Relaxed crystal structures

RbKPd (Fmmm), relaxed in r2SCAN:
{"group": "Fmmm", "cell": {"a": 11.823, "b": 12.309, "c": 5.999}, "sites": [["Rb", "8g", 0.1757, 0, 0], ["K", "8h", 0, 0.3149, 0], ["Pd", "8f", 0.25, 0.25, 0.25]]}

CsPdPb (F-43m), relaxed in r2SCAN:
{"group": "F-43m", "cell": {"a": 12.318}, "sites": [["Cs", "16e", 0.375, 0.375, 0.375], ["Pd", "16e", 0.0831, 0.0831, 0.0831], ["Pb", "16e", 0.872, 0.872, 0.872]]}

CsPdPb (P42/mmc), relaxed in r2SCAN:
{"group": "P4_2/mmc", "cell": {"a": 9.695, "c": 4.958}, "sites": [["Cs", "4j", 0.2955, 0, 0], ["Pd", "4k", 0.3586, 0.5, 0.5], ["Pb", "4m", 0.2456, 0.5, 0]]}

VPdGa (F-43m), relaxed in r2SCAN:
{"group": "F-43m", "cell": {"a": 5.819}, "sites": [["V", "4a", 0, 0, 0], ["Ga", "4b", 0.5, 0.5, 0.5], ["Pd", "4c", 0.25, 0.25, 0.25]]}
